Relaxed crystal structures

V2H (I41/amd), relaxed in r2SCAN:
{"group": "I4_1/amd", "origin": 2, "cell": {"a": 5.855, "c": 6.645}, "sites": [["V", "16h", 0, 0.0019, 0.7317], ["H", "8c", 0, 0, 0]]}

V8H3 (I-4m2), relaxed in r2SCAN:
{"group": "I-4m2", "cell": {"a": 6.108, "c": 6.122}, "sites": [["V", "8i", 0.2521, 0, 0.1226], ["V", "8i", 0.2604, 0, 0.6297], ["H", "2a", 0, 0, 0], ["H", "2b", 0, 0, 0.5], ["H", "2d", 0, 0.5, 0.75]]}

V3H2 (C2/m), relaxed in r2SCAN:
{"group": "C2/m", "cell": {"a": 4.473, "b": 2.92, "c": 6.797, "beta": 100.49}, "sites": [["V", "2a", 0, 0, 0], ["V", "4i", 0.6991, 0, 0.3486], ["H", "4i", 0.3605, 0, 0.1603]]}
